Relaxed surfaces of Ba3AlHO4 (I4/mcm)

Miller indices refer to the conventional cell with roughly a = 7.3 Å, c = 11.6 Å. A slab's termination, or an adsorbate's site, needn't be the most stable one. Unless it was free, the lattice is the bulk crystal's, which may come from another functional.

A (112) slab (6 Al, 18 Ba, 6 H and 24 O atoms), relaxed in r2SCAN+rVV10:
54
Lattice="7.6753 0 0 0 10.1202 0 0 0 27.2142" pbc="T T F"
Ba 2.441 9.305 7.954
Ba 4.695 5.107 8.295
O 4.253 7.625 8.296
O 2.797 1.14 9.243
Ba 0.554 2.626 9.22
O 2.794 3.905 9.341
O 5.468 2.784 9.39
H 7.329 5.208 9.406
H 0.089 10.087 9.367
Al 3.764 2.49 9.835
Al 3.838 7.642 10.014
O 2.077 7.887 10.059
Ba 7.181 7.676 10.331
O 4.482 6.146 10.705
O 4.626 8.934 10.894
Ba 6.012 0.79 11.568
O 3.871 2.397 11.6
Ba 6.01 4.25 11.718
Ba 2.151 5.096 11.678
O 0.616 2.609 11.843
Ba 2.2 10.112 11.786
O 7.437 6.224 12.712
O 7.403 8.966 12.789
Ba 4.935 7.582 13.092
O 2.3 7.591 13.35
H 4.339 0 13.607
Al 0.459 2.536 13.643
H 4.339 5.06 13.607
Al 0.544 7.584 13.571
O 6.379 2.529 13.864
Ba 3.743 2.538 14.122
O 1.276 1.154 14.425
O 1.242 3.896 14.502
Ba 6.478 0.008 15.428
O 0.387 7.511 15.371
Ba 6.528 5.025 15.536
Ba 2.669 5.871 15.496
O 4.807 7.723 15.614
Ba 2.667 9.33 15.646
O 4.053 1.186 16.321
O 4.197 3.974 16.51
Ba 1.497 2.444 16.883
O 6.602 2.233 17.155
Al 4.841 2.478 17.2
Al 4.914 7.63 17.379
H 0.914 0.034 17.847
H 1.349 4.913 17.808
O 3.211 7.336 17.825
O 5.884 6.215 17.873
Ba 0.449 7.494 17.994
O 5.881 8.98 17.971
O 4.425 2.495 18.919
Ba 3.984 5.013 18.92
Ba 6.238 0.816 19.26

A (101) slab (8 Al, 24 Ba, 8 H and 32 O atoms), relaxed in r2SCAN+rVV10 with the first 30 atoms held:
72
Lattice="7.6753 0 0 -1.0034 12.6618 0 0 0 27.964" pbc="T T F"
Ba 4.875 4.147 11.973
Ba 0.535 10.478 11.973
O 2.258 3.962 12.219
O 5.594 10.293 12.219
Ba 6.509 0.615 12.461
Al 0.502 3.78 12.461
Ba 2.17 6.945 12.461
Al 3.838 10.111 12.461
O -0.341 5.332 12.704
O 2.995 11.663 12.704
Ba 2.671 1.264 12.95
Ba 6.007 7.595 12.95
O 0.43 2.71 13.885
O 3.766 9.04 13.885
H 4.339 5.802 13.982
H 0 12.133 13.982
O 4.912 2.564 14.079
O 0.573 8.895 14.079
Ba 2.671 4.01 15.014
Ba 6.007 10.341 15.014
O 1.344 6.272 15.26
O 4.68 12.603 15.26
Al 4.841 1.493 15.502
Ba 6.509 4.659 15.502
Al 0.502 7.824 15.502
Ba 2.17 10.99 15.502
O 3.084 1.311 15.745
O 6.42 7.642 15.745
Ba 0.468 1.127 15.991
Ba 3.804 7.457 15.991
H 3.547 10.527 7.988
O 0.867 1.321 8.519
O 4.345 7.506 8.545
Ba 2.025 8.602 8.713
Ba 6.22 2.221 8.8
O 4.67 4.526 9.243
O 0.227 10.946 9.263
Al 3.887 6.129 9.514
Ba 5.503 9.624 9.484
Al -0.464 12.572 9.539
Ba 2.205 3.169 9.638
O 2.076 6.003 9.596
O 5.421 12.536 9.777
Ba 7.088 5.755 9.885
Ba 2.751 12.032 9.856
H 4.302 1.801 10.729
H -0.006 8.09 10.747
O 7.403 3.265 10.91
O 3.023 9.528 10.968
O 1.305 0.325 11.104
O 4.554 6.529 11.143
O -0.215 11.406 16.821
O 4.038 4.948 16.86
O 1.316 8.407 16.996
O 5.615 2.008 17.054
H 1.04 3.473 17.235
H 4.346 9.845 17.217
Ba 1.589 5.903 18.108
Ba 4.927 12.18 18.079
O 6.594 5.399 18.187
Ba 3.137 2.105 18.326
Al 4.803 5.364 18.425
O 2.263 11.933 18.368
Ba 6.512 8.312 18.48
Al 0.453 11.806 18.45
O 0.672 0.747 18.721
O 4.113 6.989 18.701
Ba 6.798 3.053 19.164
Ba 2.315 9.333 19.251
O 4.476 3.953 19.445
O -0.006 10.429 19.419
H 0.792 7.409 19.976

A (100) slab (6 Al, 18 Ba, 6 H and 24 O atoms), relaxed in r2SCAN+rVV10:
54
Lattice="7.1561 0 0 0 11.5423 0 0 0 25.3856" pbc="T T F"
Ba 0.567 0 7.772
Ba 6.589 5.771 7.772
O 6.013 1.88 8.267
O 1.143 3.892 8.267
O 1.143 7.651 8.267
O 6.013 9.663 8.267
H 3.188 0 8.838
H 3.968 5.771 8.838
Al 0 2.886 9.172
Ba 3.578 2.886 9.227
Al 0 8.657 9.172
Ba 3.578 8.657 9.227
O 0.864 1.655 10.12
O 6.292 4.116 10.12
O 6.292 7.426 10.12
O 0.864 9.887 10.12
Ba 5.769 0 10.315
Ba 1.387 5.771 10.315
Ba 2.289 0 11.429
Ba 4.867 5.771 11.429
O 4.539 1.794 11.684
O 2.617 3.977 11.684
O 2.617 7.566 11.684
O 4.539 9.748 11.684
H 0 0 12.693
Ba 0 2.886 12.693
Al 3.578 2.886 12.693
H 0 5.771 12.693
Ba 0 8.657 12.693
Al 3.578 8.657 12.693
O 2.617 1.794 13.702
O 4.539 3.977 13.702
O 4.539 7.566 13.702
O 2.617 9.748 13.702
Ba 4.867 0 13.957
Ba 2.289 5.771 13.957
Ba 1.387 0 15.071
Ba 5.769 5.771 15.071
O 6.292 1.655 15.265
O 0.864 4.116 15.265
O 0.864 7.426 15.265
O 6.292 9.887 15.265
Al 0 2.886 16.214
Ba 3.578 2.886 16.158
Al 0 8.657 16.214
Ba 3.578 8.657 16.158
H 3.968 0 16.547
H 3.188 5.771 16.547
O 1.143 1.88 17.119
O 6.013 3.892 17.119
O 6.013 7.651 17.119
O 1.143 9.663 17.119
Ba 6.589 0 17.614
Ba 0.567 5.771 17.614

A (112) slab (10 Al, 30 Ba, 10 H and 40 O atoms), relaxed in r2SCAN+rVV10 with the first 32 atoms held:
90
Lattice="7.6753 0 0 0 10.1202 0 0 0 34.8236" pbc="T T F"
O 6.42 2.53 13.911
Ba 3.804 2.53 14.218
O 1.344 1.144 14.346
O 1.344 3.916 14.346
O 0.43 7.59 15.388
Ba 6.509 0 15.509
Ba 6.509 5.06 15.509
Ba 2.671 5.872 15.509
Ba 2.671 9.308 15.509
O 4.912 7.59 15.631
O 3.998 1.144 16.673
O 3.998 3.916 16.673
Ba 1.539 2.53 16.801
O 6.598 2.53 17.108
H 1.003 0 17.412
Al 4.841 2.53 17.412
H 1.003 5.06 17.412
Al 4.841 7.59 17.412
O 3.084 7.59 17.715
Ba 0.468 7.59 18.022
O 5.684 6.204 18.151
O 5.684 8.977 18.151
O 4.77 2.53 19.193
Ba 3.173 0 19.314
Ba 7.011 0.812 19.314
Ba 7.011 4.248 19.314
Ba 3.173 5.06 19.314
O 1.576 2.53 19.435
O 0.662 6.204 20.478
O 0.662 8.977 20.478
Ba 5.878 7.59 20.606
O 3.262 7.59 20.913
Ba 2.469 9.333 7.968
Ba 4.662 5.106 8.319
O 4.258 7.624 8.318
Ba 0.528 2.634 9.205
O 2.784 1.148 9.303
H 0.066 10.089 9.333
O 5.436 2.79 9.44
O 2.763 3.911 9.375
H 7.291 5.212 9.404
Al 3.734 2.509 9.895
Al 3.821 7.644 10.032
O 2.063 7.914 10.047
Ba 7.182 7.683 10.326
O 4.46 6.148 10.731
O 4.613 8.938 10.908
Ba 6 0.794 11.586
O 3.841 2.438 11.669
Ba 6 4.25 11.731
Ba 2.136 5.068 11.741
Ba 2.187 0.012 11.78
O 0.565 2.574 11.793
O 7.397 6.229 12.769
O 7.392 8.974 12.792
Ba 4.941 7.572 13.085
O 2.29 7.578 13.32
Al 0.496 2.529 13.599
Al 0.536 7.598 13.583
H 4.42 0.014 13.664
H 4.368 5.037 13.651
Al 1.471 2.522 21.24
H 5.314 5.083 21.172
Al 1.511 7.591 21.224
H 5.262 10.107 21.159
O 7.392 2.542 21.503
Ba 4.741 2.548 21.739
O 2.29 1.146 22.032
O 2.285 3.891 22.054
O 1.442 7.546 23.031
Ba 7.495 10.108 23.043
Ba 7.546 5.052 23.082
Ba 3.682 5.87 23.093
O 5.841 7.682 23.154
Ba 3.682 9.326 23.238
O 5.069 1.182 23.916
O 5.222 3.972 24.093
Ba 2.5 2.437 24.498
O 7.619 2.206 24.777
Al 5.861 2.476 24.792
Al 5.948 7.611 24.929
H 2.391 4.908 25.42
O 6.919 6.21 25.449
O 4.246 7.33 25.383
H 1.941 0.031 25.491
O 6.898 8.972 25.521
Ba 1.479 7.486 25.618
O 5.425 2.497 26.506
Ba 5.02 5.014 26.505
Ba 7.213 0.787 26.856
